Relaxed structures from a DFT study of interstitial He at the antiphase boundary on (110) in GaAs (F-43m); after sliding sideways from the ideal structure

They can include metastable forms, forms that only their symmetry keeps from distorting, and reference structures, such as a clean host or a free molecule. Many lattices were held, and may come from another functional. Learned potentials proposed many of the starting structures, and made any amorphous part.

A periodic cell with the fault and a point defect at one site (108 As, 108 Ga and 1 He atoms), relaxed in r2SCAN:
217
Lattice="0 11.3437 0 -12.0318 0 0 0 0 36.1827" pbc="T T T"
As -8.024 4.416 0.945
As -4.012 4.414 0.944
As -0.004 4.414 0.946
As -8.024 10.086 0.936
As -4.014 10.086 0.947
As -0.002 10.086 0.947
Ga -10.029 3 0.956
Ga -6.019 2.999 0.956
Ga -2.008 2.996 0.957
Ga -10.029 8.668 0.957
Ga -6.018 8.669 0.956
Ga -2.008 8.669 0.958
Ga -8.023 0.169 2.925
Ga -4.014 0.163 2.943
Ga -0.001 0.165 2.943
Ga -8.022 5.829 2.947
Ga -4.01 5.831 2.943
Ga -0.004 5.831 2.944
As -10.029 1.583 2.97
As -6.017 1.583 2.97
As -2.008 1.58 2.973
As -10.03 7.246 2.969
As -6.015 7.246 2.968
As -2.007 7.253 2.973
As -4.009 4.433 4.949
As 0 4.431 4.949
As -8.022 10.084 4.906
As -4.013 10.11 4.948
As 0.001 10.111 4.948
Ga -10.028 3.017 4.978
Ga -6.013 3.018 4.977
Ga -2.005 3.021 4.973
As -8.021 4.428 4.951
Ga -10.037 8.685 4.967
Ga -6.008 8.686 4.966
Ga -2.006 8.705 4.966
As -10.028 1.502 6.945
As -6.012 1.503 6.945
As -2.004 1.502 6.943
As -10.028 7.171 6.94
As -6.013 7.172 6.939
As -2.005 7.192 6.934
Ga -12.029 0.048 7.05
Ga -4.012 0.051 7.048
Ga -8.02 5.717 7.047
Ga -4 5.729 7.04
Ga -0.011 5.729 7.039
Ga -8.02 11.337 6.999
Ga -8.021 4.226 8.946
Ga -3.98 4.242 8.938
Ga -0.03 4.242 8.937
Ga -12.028 9.89 8.942
Ga -8.018 9.861 8.934
Ga -4.01 9.89 8.939
He -8.021 1.323 8.996
As -10.071 2.797 9.048
As -5.97 2.797 9.049
As -2.005 2.757 9.048
As -10.03 8.421 9.049
As -6.008 8.421 9.049
As -2.003 8.437 9.047
Ga -10.033 1.244 11.021
Ga -6.009 1.244 11.023
Ga -2.007 1.236 11.019
As -8.02 5.504 11.045
As -4.003 5.503 11.048
As -0.006 5.503 11.048
Ga -10.03 6.908 11.02
Ga -6.01 6.908 11.021
Ga -2.005 6.92 11.021
As -4.011 11.169 11.043
As -0.001 11.171 11.044
As -8.021 11.148 11.06
As -10.025 2.681 13.023
As -6.014 2.68 13.025
As -2.004 2.676 13.02
Ga -8.019 4.098 13.046
Ga -4.007 4.095 13.048
Ga 0 4.095 13.048
As -10.028 8.346 13.023
As -6.01 8.346 13.023
As -2.003 8.355 13.024
Ga -12.03 9.77 13.048
Ga -4.009 9.77 13.048
Ga -8.02 9.755 13.058
Ga -10.024 1.26 15.035
Ga -6.015 1.258 15.036
Ga -2.003 1.259 15.035
As -8.02 5.513 15.047
As -4.006 5.512 15.046
As 0 5.512 15.047
Ga -10.027 6.928 15.035
Ga -6.012 6.926 15.035
Ga -2.003 6.932 15.035
As -12.029 11.186 15.047
As -8.02 11.183 15.049
As -4.009 11.187 15.047
As -10.024 2.675 17.047
As -6.015 2.675 17.047
As -2.003 2.675 17.047
Ga -12.03 4.093 17.046
Ga -8.019 4.094 17.045
Ga -4.009 4.093 17.045
As -10.025 8.346 17.046
As -6.014 8.346 17.045
As -2.003 8.349 17.047
Ga -12.029 9.766 17.045
Ga -8.019 9.765 17.047
Ga -4.01 9.766 17.044
As -12.03 5.51 19.046
As -8.019 5.511 19.045
As -4.009 5.511 19.044
As -12.03 11.182 19.046
As -8.02 11.182 19.046
As -4.01 11.182 19.044
Ga -10.025 1.255 19.057
Ga -6.015 1.256 19.057
Ga -2.004 1.255 19.057
Ga -10.025 6.927 19.056
Ga -6.014 6.928 19.055
Ga -2.004 6.928 19.056
Ga -8.022 4.091 21.042
Ga -4.013 4.091 21.041
Ga -0.001 4.091 21.044
Ga -8.022 9.763 21.043
Ga -4.013 9.763 21.042
Ga -0.001 9.762 21.044
As -10.027 2.674 21.07
As -6.017 2.673 21.07
As -2.007 2.674 21.069
As -10.027 8.345 21.07
As -6.017 8.345 21.07
As -2.007 8.346 21.069
As -8.025 5.493 23.044
As -4.014 5.494 23.043
As -0.004 5.494 23.047
As -8.025 11.165 23.044
As -4.014 11.166 23.044
As -0.004 11.166 23.046
Ga -10.03 1.233 23.069
Ga -6.02 1.232 23.069
Ga -2.009 1.233 23.069
Ga -10.03 6.904 23.069
Ga -6.02 6.904 23.069
Ga -2.009 6.905 23.069
As -10.033 2.754 25.036
As -6.021 2.753 25.035
As -2.01 2.754 25.036
As -10.033 8.425 25.036
As -6.021 8.425 25.035
As -2.01 8.426 25.036
Ga -8.027 4.208 25.141
Ga -4.015 4.209 25.14
Ga -0.005 4.211 25.145
Ga -8.026 9.88 25.141
Ga -4.015 9.881 25.14
Ga -0.005 9.883 25.145
Ga -8.027 0.038 27.03
Ga -4.016 0.038 27.032
Ga -0.006 0.038 27.037
Ga -8.027 5.71 27.031
Ga -4.015 5.71 27.031
Ga -0.006 5.71 27.037
As -10.032 1.494 27.14
As -6.021 1.493 27.138
As -2.011 1.494 27.139
As -10.032 7.166 27.139
As -6.021 7.165 27.137
As -2.011 7.167 27.139
Ga -10.031 3.016 29.106
Ga -6.021 3.015 29.104
Ga -2.011 3.015 29.106
As -8.026 4.427 29.13
As -4.016 4.426 29.129
As -0.006 4.425 29.133
Ga -10.031 8.688 29.106
Ga -6.021 8.686 29.104
Ga -2.012 8.687 29.106
As -8.025 10.098 29.128
As -4.017 10.098 29.129
As -0.006 10.097 29.133
Ga -8.027 0.158 31.128
Ga -4.017 0.157 31.132
Ga -0.006 0.158 31.133
As -10.032 1.575 31.105
As -6.021 1.576 31.105
As -2.012 1.574 31.107
Ga -8.027 5.83 31.132
Ga -4.017 5.829 31.131
Ga -0.007 5.83 31.134
As -10.032 7.246 31.106
As -6.021 7.247 31.105
As -2.012 7.247 31.107
Ga -10.033 2.994 33.119
Ga -6.021 2.997 33.117
Ga -2.011 2.994 33.12
As -8.028 4.412 33.13
As -4.015 4.413 33.13
As -0.006 4.412 33.131
Ga -10.032 8.666 33.118
Ga -6.021 8.668 33.116
Ga -2.01 8.667 33.12
As -8.027 10.084 33.125
As -4.015 10.084 33.131
As -0.004 10.084 33.131
Ga -8.024 0.16 35.121
Ga -4.016 0.159 35.129
Ga -0.003 0.159 35.13
As -10.03 1.577 35.13
As -6.02 1.58 35.128
As -2.009 1.576 35.131
Ga -8.024 5.832 35.128
Ga -4.015 5.832 35.128
Ga -0.005 5.832 35.129
As -10.03 7.249 35.13
As -6.019 7.251 35.128
As -2.01 7.25 35.131

A periodic cell with the fault and a point defect at one site (108 As, 108 Ga and 1 He atoms), relaxed in r2SCAN:
217
Lattice="0 11.3437 0 -12.0318 0 0 0 0 36.1827" pbc="T T T"
As -4.011 4.418 0.945
As -0.003 4.418 0.947
As -8.023 10.073 0.925
As -4.012 10.09 0.944
As -0.002 10.09 0.946
Ga -10.03 2.999 0.958
Ga -6.014 2.999 0.958
Ga -2.007 3 0.961
As -8.022 4.415 0.951
Ga -10.035 8.665 0.955
Ga -6.011 8.666 0.954
Ga -2.007 8.675 0.955
Ga -8.023 0.138 2.915
Ga -4.014 0.163 2.944
Ga -0.001 0.164 2.946
Ga -8.022 5.838 2.948
Ga -4.007 5.843 2.938
Ga -0.005 5.843 2.939
As -10.034 1.582 2.967
As -6.012 1.582 2.967
As -2.008 1.579 2.974
As -10.029 7.253 2.972
As -6.015 7.254 2.971
As -2.007 7.263 2.972
As -8.022 4.442 4.95
He -8.024 1.582 4.997
Ga -10.064 3.048 4.973
Ga -5.981 3.048 4.975
Ga -2.007 3.015 4.977
As -3.991 4.452 4.951
As -0.023 4.451 4.952
Ga -10.029 8.688 4.977
Ga -6.017 8.688 4.976
Ga -2.007 8.7 4.978
As -12.031 10.107 4.954
As -8.023 10.09 4.953
As -4.015 10.106 4.952
As -2.006 1.498 6.947
As -10.031 7.169 6.948
As -6.016 7.171 6.947
As -2.007 7.179 6.95
As -10.036 1.502 6.956
As -6.009 1.502 6.956
Ga -8.023 5.717 7.05
Ga -8.023 0.019 7.08
Ga -4.012 0.045 7.053
Ga -0.001 0.043 7.057
Ga -4.008 5.721 7.059
Ga -0.007 5.719 7.06
Ga -8.023 4.214 8.942
Ga -4.011 4.214 8.946
Ga -0.004 4.214 8.949
Ga -4.01 9.888 8.944
Ga -0.003 9.887 8.948
Ga -8.023 9.867 8.967
As -10.031 2.76 9.056
As -6.015 2.76 9.056
As -2.007 2.757 9.051
As -10.034 8.424 9.055
As -6.011 8.425 9.054
As -2.007 8.432 9.056
Ga -10.029 1.238 11.022
Ga -6.017 1.238 11.023
Ga -2.009 1.236 11.019
As -8.023 5.496 11.042
As -4.011 5.496 11.046
As -0.004 5.497 11.047
Ga -10.029 6.904 11.023
Ga -6.016 6.906 11.022
Ga -2.008 6.909 11.022
As -4.014 11.169 11.044
As -0.002 11.17 11.046
As -8.023 11.17 11.05
As -10.028 2.677 13.022
As -6.018 2.677 13.023
As -2.008 2.675 13.021
Ga -8.023 4.095 13.046
Ga -4.013 4.093 13.047
Ga -0.003 4.092 13.048
As -10.028 8.349 13.021
As -6.018 8.348 13.021
As -2.008 8.35 13.022
Ga -4.013 9.767 13.047
Ga -0.002 9.766 13.047
Ga -8.023 9.766 13.05
Ga -10.029 1.258 15.035
Ga -6.018 1.257 15.035
Ga -2.007 1.257 15.034
As -8.024 5.512 15.045
As -4.012 5.512 15.045
As -0.002 5.512 15.046
Ga -10.029 6.929 15.034
Ga -6.018 6.928 15.034
Ga -2.007 6.93 15.035
As -8.024 11.184 15.048
As -4.012 11.184 15.046
As -0.002 11.183 15.046
As -10.028 2.675 17.045
As -6.018 2.675 17.046
As -2.007 2.675 17.045
Ga -8.023 4.094 17.044
Ga -4.013 4.094 17.044
Ga -0.002 4.093 17.045
As -10.028 8.347 17.045
As -6.017 8.346 17.045
As -2.007 8.347 17.046
Ga -8.023 9.765 17.046
Ga -4.013 9.765 17.044
Ga -0.002 9.765 17.045
As -8.022 5.512 19.043
As -4.012 5.511 19.044
As -0.001 5.511 19.045
As -8.022 11.184 19.044
As -4.012 11.183 19.044
As -0.001 11.183 19.044
Ga -10.028 1.257 19.056
Ga -6.017 1.257 19.056
Ga -2.006 1.257 19.056
Ga -10.028 6.928 19.056
Ga -6.017 6.928 19.056
Ga -2.006 6.929 19.056
Ga -8.022 4.094 21.041
Ga -4.012 4.093 21.041
Ga -0.001 4.093 21.043
Ga -8.022 9.765 21.042
Ga -4.013 9.765 21.041
Ga -0.001 9.764 21.043
As -10.027 2.676 21.069
As -6.017 2.676 21.069
As -2.007 2.676 21.069
As -10.027 8.348 21.068
As -6.017 8.347 21.068
As -2.007 8.348 21.069
As -8.022 5.496 23.044
As -4.011 5.496 23.043
As -0.001 5.496 23.045
As -8.022 11.168 23.044
As -4.011 11.168 23.043
As -0.001 11.168 23.045
Ga -10.027 1.235 23.068
Ga -6.016 1.235 23.069
Ga -2.006 1.235 23.068
Ga -10.027 6.907 23.068
Ga -6.017 6.907 23.068
Ga -2.006 6.907 23.068
As -10.027 2.756 25.035
As -6.016 2.756 25.035
As -2.005 2.756 25.036
As -10.027 8.428 25.036
As -6.016 8.428 25.034
As -2.005 8.428 25.036
Ga -8.022 4.211 25.14
Ga -4.01 4.211 25.141
Ga 0 4.213 25.143
Ga -8.022 9.883 25.14
Ga -4.01 9.883 25.14
Ga 0 9.885 25.143
Ga -8.021 0.04 27.031
Ga -4.01 0.04 27.031
Ga 0 0.04 27.035
Ga -8.021 5.712 27.032
Ga -4.01 5.712 27.032
Ga 0 5.711 27.035
As -10.026 1.496 27.138
As -6.016 1.496 27.137
As -2.005 1.496 27.139
As -10.026 7.167 27.139
As -6.015 7.167 27.137
As -2.005 7.168 27.139
Ga -10.024 3.017 29.106
Ga -6.015 3.017 29.104
Ga -2.005 3.017 29.106
As -12.03 4.427 29.132
As -8.02 4.428 29.13
As -4.01 4.428 29.129
Ga -10.025 8.688 29.106
Ga -6.015 8.689 29.104
Ga -2.005 8.689 29.106
As -12.03 10.099 29.132
As -8.02 10.099 29.128
As -4.01 10.1 29.129
Ga -8.02 0.16 31.129
Ga -4.01 0.16 31.131
Ga 0.001 0.159 31.133
As -10.026 1.576 31.105
As -6.015 1.577 31.104
As -2.005 1.576 31.106
Ga -8.02 5.832 31.132
Ga -4.01 5.832 31.131
Ga 0 5.831 31.133
As -10.026 7.248 31.106
As -6.015 7.25 31.104
As -2.004 7.249 31.105
Ga -10.027 2.997 33.117
Ga -6.016 2.998 33.116
Ga -2.006 2.995 33.119
As -8.022 4.415 33.13
As -4.01 4.414 33.129
As -0.001 4.413 33.131
Ga -10.027 8.668 33.119
Ga -6.016 8.67 33.116
Ga -2.005 8.669 33.118
As -8.022 10.086 33.126
As -4.01 10.086 33.13
As 0 10.086 33.132
Ga -8.022 0.165 35.121
Ga -4.013 0.163 35.127
Ga 0 0.163 35.13
As -10.028 1.582 35.128
As -6.017 1.583 35.127
As -2.007 1.58 35.132
Ga -8.021 5.83 35.133
Ga -4.011 5.833 35.126
Ga -0.003 5.833 35.129
As -10.028 7.248 35.129
As -6.016 7.25 35.126
As -2.007 7.253 35.129

A periodic cell with the fault and a point defect at one site (108 As, 108 Ga and 1 He atoms), relaxed in r2SCAN:
217
Lattice="0 11.3437 0 -12.0318 0 0 0 0 36.1827" pbc="T T T"
As -12.03 4.415 0.945
As -8.02 4.415 0.943
As -4.01 4.415 0.946
As -8.019 10.087 0.945
As -4.01 10.086 0.946
As 0.001 10.087 0.947
Ga -10.025 2.998 0.958
Ga -6.015 2.999 0.957
Ga -2.005 2.999 0.958
Ga -10.025 8.671 0.957
Ga -6.015 8.669 0.957
Ga -2.004 8.67 0.959
Ga -8.019 0.162 2.943
Ga -4.01 0.162 2.943
Ga 0.001 0.164 2.944
Ga -12.029 5.833 2.942
Ga -8.02 5.832 2.941
Ga -4.01 5.833 2.945
As -10.024 1.58 2.972
As -6.014 1.579 2.97
As -2.005 1.579 2.971
As -6.015 7.249 2.969
As -2.004 7.25 2.971
As -10.025 7.252 2.969
As -12.03 4.427 4.942
As -8.018 4.429 4.942
As -4.009 4.431 4.948
As -8.017 10.104 4.946
As -4.009 10.101 4.943
As 0 10.105 4.947
Ga -10.024 3.017 4.975
Ga -6.012 3.018 4.971
Ga -2.005 3.019 4.971
Ga -10.025 8.699 4.964
Ga -6.013 8.691 4.968
Ga -2.004 8.693 4.97
As -10.025 1.494 6.941
As -6.01 1.493 6.937
As -2.008 1.492 6.937
As -10.025 7.185 6.923
As -6.01 7.175 6.938
As -2.009 7.176 6.94
Ga -8.018 0.041 7.046
Ga -4.009 0.033 7.045
Ga -0.001 0.04 7.049
Ga -8.004 5.712 7.039
Ga -4.009 5.715 7.046
Ga -0.015 5.711 7.038
Ga -7.972 4.186 8.936
Ga -4.009 4.215 8.94
Ga -0.047 4.187 8.936
Ga -8.019 9.888 8.941
Ga -4.01 9.88 8.942
Ga -0.001 9.888 8.943
As -10.026 2.755 9.041
He -10.025 5.591 9
As -10.026 8.441 9.049
As -6.016 8.426 9.049
As -5.99 2.732 9.052
As -2.028 2.732 9.051
As -2.004 8.426 9.05
Ga -10.026 1.241 11.011
Ga -6.011 1.225 11.029
Ga -2.009 1.225 11.028
As -8.017 5.498 11.044
As -4.01 5.495 11.042
As -0.003 5.499 11.044
Ga -6.015 6.905 11.021
Ga -2.005 6.904 11.022
As -12.03 11.17 11.043
As -8.022 11.169 11.042
As -4.01 11.156 11.047
Ga -10.026 6.938 11.065
As -10.026 2.68 13.016
As -6.015 2.676 13.022
As -2.005 2.676 13.02
Ga -8.018 4.097 13.044
Ga -4.01 4.093 13.046
Ga -0.001 4.097 13.044
As -6.016 8.346 13.022
As -2.006 8.347 13.022
As -10.026 8.369 13.05
Ga -0.008 9.774 13.05
Ga -8.014 9.775 13.05
Ga -4.011 9.761 13.052
Ga -10.027 1.262 15.031
Ga -6.013 1.26 15.037
Ga -2.006 1.261 15.037
As -8.022 5.511 15.046
As -4.01 5.513 15.044
As -0.001 5.511 15.047
Ga -10.027 6.927 15.046
Ga -6.017 6.928 15.035
Ga -2.004 6.93 15.036
As -8.02 11.19 15.048
As -4.01 11.185 15.047
As -0.001 11.189 15.049
As -10.027 2.676 17.045
As -6.016 2.678 17.047
As -2.007 2.678 17.047
Ga -8.022 4.094 17.046
Ga -4.011 4.097 17.045
Ga 0 4.094 17.047
As -6.016 8.348 17.045
As -2.006 8.348 17.047
Ga -8.02 9.767 17.045
Ga -4.011 9.767 17.045
Ga -0.001 9.767 17.047
As -10.027 8.349 17.052
As -8.023 5.513 19.045
As -4.012 5.514 19.045
As -0.001 5.513 19.046
As -8.022 11.185 19.045
As -4.012 11.185 19.045
As -0.001 11.184 19.046
Ga -10.028 1.258 19.056
Ga -6.017 1.258 19.057
Ga -2.007 1.258 19.057
Ga -10.028 6.93 19.061
Ga -6.018 6.93 19.057
Ga -2.006 6.93 19.058
Ga -8.022 4.095 21.042
Ga -4.013 4.095 21.042
Ga -0.002 4.094 21.044
Ga -8.022 9.767 21.043
Ga -4.013 9.766 21.043
Ga -0.002 9.766 21.045
As -10.028 2.677 21.069
As -6.018 2.677 21.07
As -2.008 2.677 21.07
As -10.028 8.35 21.072
As -6.018 8.349 21.07
As -2.008 8.349 21.07
As -8.025 5.497 23.045
As -4.014 5.498 23.044
As -0.003 5.497 23.046
As -8.025 11.169 23.045
As -4.014 11.17 23.045
As -0.003 11.17 23.047
Ga -10.03 1.237 23.07
Ga -6.02 1.236 23.07
Ga -2.008 1.237 23.07
Ga -10.03 6.908 23.071
Ga -6.02 6.908 23.07
Ga -2.008 6.908 23.07
As -10.031 2.757 25.037
As -6.019 2.757 25.036
As -2.008 2.757 25.037
As -10.031 8.429 25.037
As -6.02 8.429 25.035
As -2.008 8.429 25.036
Ga -8.025 4.212 25.142
Ga -4.014 4.213 25.142
Ga -0.004 4.214 25.145
Ga -8.025 9.884 25.142
Ga -4.014 9.884 25.142
Ga -0.004 9.886 25.145
Ga -8.025 0.041 27.032
Ga -4.014 0.041 27.032
Ga -0.003 0.042 27.036
Ga -8.024 5.714 27.032
Ga -4.014 5.714 27.032
Ga -0.004 5.714 27.036
As -10.03 1.498 27.14
As -6.019 1.497 27.138
As -2.009 1.498 27.14
As -10.03 7.169 27.14
As -6.019 7.17 27.138
As -2.009 7.17 27.14
Ga -10.029 3.019 29.107
Ga -6.019 3.018 29.105
Ga -2.009 3.018 29.106
As -8.024 4.429 29.129
As -4.014 4.429 29.13
As -0.004 4.429 29.132
Ga -10.029 8.69 29.107
Ga -6.018 8.69 29.106
Ga -2.009 8.69 29.107
As -8.024 10.101 29.13
As -4.013 10.101 29.13
As -0.003 10.1 29.132
Ga -8.023 0.16 31.132
Ga -4.013 0.16 31.133
Ga -0.002 0.16 31.134
As -10.029 1.577 31.106
As -6.018 1.578 31.105
As -2.008 1.577 31.106
Ga -8.023 5.832 31.132
Ga -4.013 5.832 31.133
Ga -0.002 5.832 31.134
As -10.028 7.249 31.106
As -6.018 7.25 31.105
As -2.008 7.249 31.107
Ga -10.027 2.996 33.119
Ga -6.016 2.998 33.118
Ga -2.005 2.996 33.12
As -8.022 4.414 33.129
As -4.011 4.414 33.131
As 0 4.414 33.131
Ga -10.028 8.668 33.119
Ga -6.017 8.67 33.118
Ga -2.006 8.668 33.12
As -8.023 10.086 33.13
As -4.011 10.086 33.131
As -0.001 10.086 33.132
Ga -8.019 0.161 35.129
Ga -4.011 0.161 35.13
Ga 0 0.161 35.131
As -10.026 1.579 35.13
As -6.015 1.58 35.129
As -2.005 1.579 35.131
Ga -8.02 5.833 35.127
Ga -4.011 5.833 35.13
Ga 0.001 5.834 35.129
As -10.025 7.251 35.129
As -6.016 7.252 35.128
As -2.005 7.251 35.131

A periodic cell with the fault and a point defect at one site (108 As, 108 Ga and 1 He atoms), relaxed in r2SCAN:
217
Lattice="0 11.3437 0 -12.0318 0 0 0 0 36.1827" pbc="T T T"
As -8.027 4.412 0.945
As -4.016 4.412 0.944
As -0.006 4.414 0.943
As -8.024 10.086 0.945
As -4.017 10.085 0.944
As -0.005 10.086 0.947
Ga -10.032 2.996 0.957
Ga -6.021 2.996 0.957
Ga -2.011 2.996 0.956
Ga -10.029 8.671 0.957
Ga -6.021 8.667 0.956
Ga -2.012 8.671 0.956
Ga -8.023 0.16 2.944
Ga -4.017 0.16 2.943
Ga -0.005 0.161 2.945
Ga -8.025 5.829 2.944
Ga -4.015 5.828 2.944
Ga -0.003 5.844 2.931
As -10.029 1.576 2.968
As -6.02 1.579 2.971
As -2.012 1.577 2.968
As -6.019 7.245 2.967
As -10.026 7.253 2.969
As -2.013 7.252 2.969
As -8.023 4.43 4.949
As -4.014 4.43 4.95
As -0.002 4.452 4.929
As -8.018 10.097 4.944
As -4.02 10.096 4.944
As -0.003 10.097 4.945
Ga -10.022 3.013 4.97
Ga -6.019 3.019 4.973
Ga -2.015 3.013 4.97
Ga -10.026 8.692 4.971
Ga -6.019 8.68 4.969
Ga -2.012 8.692 4.97
As -9.982 1.459 6.942
As -6.017 1.499 6.943
As -2.052 1.46 6.943
As -10.021 7.18 6.943
As -6.017 7.165 6.944
As -2.011 7.18 6.943
Ga -0.001 0.03 7.045
He -0.001 2.933 6.996
Ga -7.992 0.015 7.053
Ga -4.042 0.015 7.053
Ga -8.023 5.711 7.052
Ga -4.01 5.712 7.051
Ga -0.001 5.74 7.054
Ga -8.023 4.208 8.944
Ga -4.009 4.21 8.943
Ga -12.03 9.886 8.946
As -10.024 2.753 9.046
As -6.015 2.756 9.048
As -2.009 2.757 9.046
Ga 0.001 4.263 8.99
Ga -8.01 9.872 8.952
Ga -4.019 9.874 8.952
As -10.024 8.43 9.052
As -6.014 8.411 9.057
As -2.006 8.431 9.052
Ga -10.02 1.24 11.014
Ga -6.013 1.238 11.018
Ga -2.004 1.242 11.014
As -8.018 5.492 11.044
As -4.006 5.493 11.044
Ga -10.014 6.915 11.024
Ga -6.013 6.899 11.026
Ga -2.01 6.915 11.024
As -12.029 11.175 11.041
As -8.016 11.169 11.042
As -4.008 11.171 11.042
As -12.028 5.516 11.082
As -10.021 2.674 13.02
As -6.011 2.678 13.02
As -2.002 2.676 13.021
Ga -8.018 4.094 13.048
Ga -4.005 4.095 13.049
As -6.011 8.35 13.019
As -10.02 8.356 13.022
As -2.003 8.355 13.023
Ga -12.027 9.772 13.043
Ga -8.015 9.771 13.048
Ga -4.008 9.771 13.047
Ga -12.026 4.089 13.064
Ga -10.022 1.259 15.035
Ga -6.011 1.261 15.035
Ga -2 1.259 15.035
As -8.016 5.515 15.044
As -4.005 5.515 15.046
Ga -10.021 6.933 15.035
Ga -6.011 6.932 15.034
Ga -2 6.933 15.035
As -12.026 11.186 15.045
As -8.015 11.188 15.046
As -4.006 11.187 15.047
As -12.026 5.515 15.054
As -10.021 2.678 17.046
As -6.011 2.679 17.045
As -2 2.678 17.046
Ga -8.016 4.097 17.044
Ga -4.005 4.097 17.045
As -6.011 8.349 17.045
As -10.021 8.35 17.046
As -2 8.35 17.046
Ga -12.026 9.768 17.045
Ga -8.015 9.769 17.045
Ga -4.006 9.768 17.045
Ga -12.026 4.097 17.051
As -12.027 5.515 19.049
As -8.016 5.515 19.044
As -4.006 5.515 19.044
As -12.027 11.186 19.045
As -8.016 11.187 19.044
As -4.006 11.187 19.044
Ga -10.022 1.26 19.056
Ga -6.011 1.26 19.056
Ga -2.001 1.26 19.056
Ga -10.022 6.932 19.057
Ga -6.011 6.932 19.057
Ga -2.001 6.932 19.057
Ga -12.029 4.095 21.046
Ga -8.018 4.096 21.042
Ga -4.008 4.096 21.042
Ga -12.029 9.768 21.043
Ga -8.018 9.769 21.042
Ga -4.008 9.768 21.041
As -10.023 2.679 21.069
As -6.013 2.679 21.069
As -2.003 2.679 21.069
As -10.023 8.351 21.069
As -6.013 8.351 21.069
As -2.003 8.351 21.069
As -12.03 5.499 23.047
As -8.02 5.499 23.044
As -4.009 5.498 23.044
As -12.03 11.17 23.046
As -8.02 11.171 23.044
As -4.009 11.17 23.044
Ga -10.025 1.238 23.069
Ga -6.014 1.238 23.068
Ga -2.004 1.237 23.069
Ga -10.025 6.91 23.069
Ga -6.014 6.909 23.068
Ga -2.004 6.909 23.069
As -10.027 2.757 25.036
As -6.016 2.757 25.035
As -2.005 2.757 25.036
As -10.028 8.429 25.036
As -6.016 8.429 25.035
As -2.005 8.429 25.036
Ga -8.022 4.213 25.14
Ga -4.01 4.213 25.141
Ga -0.001 4.214 25.144
Ga -8.022 9.884 25.14
Ga -4.011 9.884 25.141
Ga -0.001 9.886 25.144
Ga -8.024 0.04 27.032
Ga -4.013 0.041 27.031
Ga -0.003 0.041 27.036
Ga -8.024 5.712 27.032
Ga -4.013 5.713 27.031
Ga -0.003 5.713 27.036
As -10.029 1.497 27.138
As -6.019 1.496 27.137
As -2.008 1.497 27.139
As -10.028 7.168 27.139
As -6.019 7.168 27.137
As -2.008 7.169 27.139
Ga -10.03 3.016 29.106
Ga -6.02 3.016 29.105
Ga -2.011 3.018 29.106
As -8.026 4.427 29.13
As -4.016 4.428 29.129
As -0.004 4.427 29.131
Ga -10.03 8.688 29.106
Ga -6.02 8.688 29.105
Ga -2.011 8.69 29.106
As -8.026 10.099 29.13
As -4.016 10.1 29.129
As -0.004 10.099 29.132
Ga -8.026 0.158 31.132
Ga -4.016 0.159 31.132
Ga -0.005 0.158 31.133
As -10.031 1.575 31.106
As -6.022 1.576 31.105
As -2.011 1.575 31.105
Ga -8.026 5.83 31.132
Ga -4.016 5.831 31.132
Ga -0.006 5.831 31.132
As -10.031 7.247 31.106
As -6.021 7.248 31.105
As -2.011 7.248 31.105
Ga -10.033 2.994 33.118
Ga -6.022 2.997 33.118
Ga -2.011 2.994 33.118
As -8.028 4.412 33.13
As -4.016 4.412 33.129
As -0.007 4.412 33.129
Ga -10.033 8.666 33.12
Ga -6.022 8.668 33.118
Ga -2.011 8.666 33.119
As -8.028 10.084 33.13
As -4.016 10.084 33.129
As -0.006 10.084 33.131
Ga -8.027 0.16 35.128
Ga -4.018 0.16 35.128
Ga -0.006 0.159 35.13
As -10.033 1.577 35.129
As -6.022 1.579 35.128
As -2.012 1.576 35.129
Ga -8.027 5.831 35.129
Ga -4.017 5.831 35.128
Ga -0.006 5.831 35.127
As -10.033 7.249 35.13
As -6.022 7.249 35.128
As -2.012 7.249 35.13
